Relaxed structures from a DFT study of Bi on Si's site next to interstitial N in Si (Fd-3m)

They can include metastable forms, forms that only their symmetry keeps from distorting, and reference structures, such as a clean host or a free molecule. Many lattices were held, and may come from another functional. Learned potentials proposed many of the starting structures, and made any amorphous part.

A supercell with the defect (1 Bi, 1 N and 63 Si atoms), relaxed in r2SCAN:
65
Lattice="10.8884 0 0 0 0 10.8885 0 -10.8885 0" pbc="T T T"
Si 8.839 -7.492 0.678
Si 0.686 -4.751 0.679
Si 6.133 -4.737 0.664
Si 8.816 -2.04 0.658
Si 0.602 -10.298 0.774
Si 6.197 -10.152 0.837
Si 3.491 -7.403 0.752
Si 3.339 -2.111 0.848
Si 7.48 -6.118 2.023
Si 10.196 -3.39 2.019
Si 4.77 -8.82 2.106
Si 10.203 -8.841 2.054
Si 2.036 -6.121 2.052
Si 4.778 -3.455 2.1
Si 2.008 -0.702 2.127
Si 7.542 -0.695 2.104
Si 3.402 -10.213 3.435
Si 8.888 -10.208 3.441
Si 0.689 -7.499 3.413
Si 6.122 -7.467 3.411
Si 3.393 -4.805 3.433
Si 8.859 -4.775 3.379
Si 6.142 -2.061 3.422
Si 0.643 -2.048 3.42
Si 7.496 -8.832 4.723
Si 2.024 -3.414 4.723
Si 2.043 -8.855 4.789
Si 4.747 -6.178 4.778
Si 10.215 -6.125 4.756
Si 7.515 -3.426 4.756
Si 4.784 -0.688 4.767
Si 10.259 -0.665 4.791
Si 6.187 -10.207 6.081
Si 8.834 -7.494 6.094
Si 0.694 -4.759 6.108
Si 6.152 -4.849 6.066
Si 3.408 -2.103 6.069
Si 8.924 -2.07 6.076
Si 0.72 -10.214 6.181
Si 3.395 -7.527 6.173
Si 4.782 -3.512 7.36
Si 7.603 -0.692 7.374
Si 4.829 -8.868 7.471
Si 10.169 -8.832 7.463
Si 2.039 -6.095 7.475
Si 7.498 -6.142 7.487
Si 10.231 -3.412 7.491
Si 2.091 -0.757 7.466
Si 3.831 -10.623 8.647
Si 6.178 -2.096 8.552
Si 0.445 -7.261 8.734
Si 8.85 -10.224 8.844
Si 3.424 -4.758 8.842
Si 8.767 -4.684 8.845
Si 6.137 -7.502 8.858
Si 0.703 -2.052 8.86
N 5.017 -0.96 9.088
Bi 2.078 -8.88 9.979
Si 7.484 -8.871 10.215
Si 4.796 -6.105 10.197
Si 10.104 -6.015 10.228
Si 2.073 -3.396 10.22
Si 7.391 -3.308 10.165
Si 10.2 -0.703 10.204
Si 4.551 -0.476 10.68

A supercell with the defect (1 Bi, 1 N and 63 Si atoms), relaxed in HSE06:
65
Lattice="10.8884 0 0 0 0 10.8885 0 -10.8885 0" pbc="T T T"
Si 8.838 -7.491 0.679
Si 3.484 -7.405 0.748
Si 0.684 -4.75 0.679
Si 6.131 -4.736 0.666
Si 8.816 -2.04 0.658
Si 0.607 -10.29 0.768
Si 6.195 -10.15 0.837
Si 3.337 -2.11 0.849
Si 7.48 -6.117 2.023
Si 10.196 -3.388 2.019
Si 4.769 -8.818 2.104
Si 10.204 -8.84 2.054
Si 2.034 -6.12 2.051
Si 4.777 -3.454 2.102
Si 2.007 -0.699 2.125
Si 7.541 -0.694 2.103
Si 3.403 -10.214 3.434
Si 8.888 -10.208 3.44
Si 0.69 -7.499 3.414
Si 6.121 -7.467 3.411
Si 3.393 -4.806 3.433
Si 8.859 -4.775 3.38
Si 6.142 -2.06 3.423
Si 0.644 -2.046 3.42
Si 7.496 -8.833 4.722
Si 2.024 -3.413 4.723
Si 2.044 -8.856 4.788
Si 4.746 -6.18 4.779
Si 10.216 -6.125 4.757
Si 7.515 -3.426 4.756
Si 4.785 -0.688 4.768
Si 10.26 -0.664 4.791
Si 6.187 -10.207 6.083
Si 8.834 -7.494 6.095
Si 6.152 -4.85 6.065
Si 0.694 -4.758 6.108
Si 3.407 -2.103 6.069
Si 8.925 -2.069 6.076
Si 0.721 -10.212 6.182
Si 3.394 -7.53 6.176
Si 4.783 -3.514 7.359
Si 7.604 -0.692 7.374
Si 4.829 -8.871 7.475
Si 10.171 -8.831 7.464
Si 2.039 -6.096 7.476
Si 7.497 -6.142 7.487
Si 10.231 -3.412 7.491
Si 2.09 -0.758 7.466
Si 3.837 -10.635 8.645
Si 6.179 -2.099 8.55
Si 0.447 -7.262 8.741
Si 8.851 -10.223 8.844
Si 3.423 -4.759 8.841
Si 8.766 -4.685 8.844
Si 6.137 -7.502 8.86
Si 0.702 -2.053 8.862
N 5.018 -0.97 9.089
Bi 2.079 -8.877 9.973
Si 7.485 -8.87 10.216
Si 4.795 -6.105 10.198
Si 10.101 -6.012 10.23
Si 2.073 -3.396 10.22
Si 7.393 -3.31 10.165
Si 10.201 -0.7 10.205
Si 4.55 -0.476 10.675

A supercell with the defect (1 Bi, 1 N and 63 Si atoms), relaxed in PBEsol:
65
Lattice="10.8884 0 0 0 0 10.8885 0 -10.8885 0" pbc="T T T"
Si 8.843 -7.498 0.679
Si 3.493 -7.415 0.741
Si 0.69 -4.753 0.683
Si 6.142 -4.742 0.666
Si 8.817 -2.042 0.654
Si 0.614 -10.3 0.771
Si 6.212 -10.15 0.845
Si 3.339 -2.123 0.856
Si 10.21 -8.844 2.05
Si 2.039 -6.13 2.047
Si 7.484 -6.124 2.024
Si 10.193 -3.391 2.016
Si 4.767 -8.825 2.102
Si 4.786 -3.464 2.103
Si 2.01 -0.707 2.131
Si 7.552 -0.703 2.109
Si 3.404 -10.217 3.436
Si 8.892 -10.205 3.442
Si 0.688 -7.499 3.413
Si 6.112 -7.463 3.408
Si 3.39 -4.809 3.43
Si 8.859 -4.776 3.381
Si 6.14 -2.06 3.424
Si 0.63 -2.043 3.42
Si 7.492 -8.828 4.715
Si 2.017 -3.411 4.713
Si 2.042 -8.856 4.785
Si 4.742 -6.176 4.781
Si 10.217 -6.123 4.758
Si 7.515 -3.426 4.757
Si 4.786 -0.686 4.772
Si 10.256 -0.658 4.8
Si 6.191 -10.205 6.083
Si 8.832 -7.494 6.089
Si 0.7 -4.76 6.109
Si 6.156 -4.85 6.067
Si 3.404 -2.105 6.063
Si 8.925 -2.075 6.079
Si 0.722 -10.211 6.185
Si 3.391 -7.528 6.173
Si 4.776 -3.513 7.358
Si 7.605 -0.691 7.377
Si 4.833 -8.857 7.466
Si 10.164 -8.832 7.46
Si 2.043 -6.098 7.479
Si 7.503 -6.142 7.489
Si 10.234 -3.417 7.493
Si 2.088 -0.761 7.461
Si 3.831 -10.616 8.625
Si 6.17 -2.093 8.553
Si 0.429 -7.251 8.728
Si 8.854 -10.225 8.845
Si 3.425 -4.759 8.844
Si 8.761 -4.677 8.848
Si 6.14 -7.498 8.86
Si 0.702 -2.052 8.862
N 5.008 -0.949 9.104
Bi 2.083 -8.886 9.954
Si 7.488 -8.871 10.212
Si 4.798 -6.104 10.198
Si 10.097 -6.007 10.237
Si 2.073 -3.397 10.219
Si 7.382 -3.3 10.165
Si 10.204 -0.701 10.205
Si 4.535 -0.456 10.705

A supercell with the defect (1 Bi, 1 N and 63 Si atoms), relaxed in RPBE:
65
Lattice="10.8884 0 0 0 0 10.8885 0 -10.8885 0" pbc="T T T"
Si 8.84 -7.495 0.678
Si 3.493 -7.407 0.749
Si 0.688 -4.751 0.68
Si 6.137 -4.738 0.666
Si 8.816 -2.042 0.656
Si 0.607 -10.299 0.773
Si 6.205 -10.148 0.844
Si 3.335 -2.118 0.856
Si 2.035 -6.125 2.049
Si 7.482 -6.12 2.023
Si 10.194 -3.391 2.017
Si 4.767 -8.821 2.106
Si 10.206 -8.841 2.052
Si 4.783 -3.459 2.103
Si 2.006 -0.703 2.131
Si 7.546 -0.7 2.106
Si 3.403 -10.216 3.436
Si 8.89 -10.207 3.439
Si 0.689 -7.499 3.413
Si 6.118 -7.464 3.409
Si 3.391 -4.807 3.431
Si 8.859 -4.776 3.379
Si 6.141 -2.06 3.424
Si 0.635 -2.046 3.421
Si 7.495 -8.831 4.717
Si 2.02 -3.412 4.718
Si 2.043 -8.856 4.787
Si 4.744 -6.178 4.779
Si 10.216 -6.124 4.757
Si 7.515 -3.427 4.756
Si 4.785 -0.687 4.771
Si 10.256 -0.66 4.796
Si 6.19 -10.205 6.082
Si 8.833 -7.494 6.091
Si 6.155 -4.85 6.065
Si 0.697 -4.759 6.108
Si 3.406 -2.104 6.066
Si 8.926 -2.074 6.077
Si 0.72 -10.211 6.183
Si 3.392 -7.527 6.172
Si 4.779 -3.515 7.359
Si 7.606 -0.691 7.375
Si 4.831 -8.859 7.468
Si 10.165 -8.833 7.461
Si 2.042 -6.096 7.476
Si 7.501 -6.143 7.488
Si 10.234 -3.415 7.493
Si 2.086 -0.759 7.462
Si 3.831 -10.62 8.632
Si 6.183 -2.103 8.551
Si 0.433 -7.251 8.726
Si 8.852 -10.225 8.845
Si 3.425 -4.759 8.843
Si 8.766 -4.683 8.847
Si 6.139 -7.499 8.86
Si 0.702 -2.052 8.862
N 5.015 -0.96 9.1
Bi 2.085 -8.885 9.958
Si 7.486 -8.871 10.214
Si 4.797 -6.104 10.198
Si 10.1 -6.011 10.235
Si 2.073 -3.396 10.219
Si 7.391 -3.309 10.166
Si 10.201 -0.702 10.205
Si 4.535 -0.459 10.699
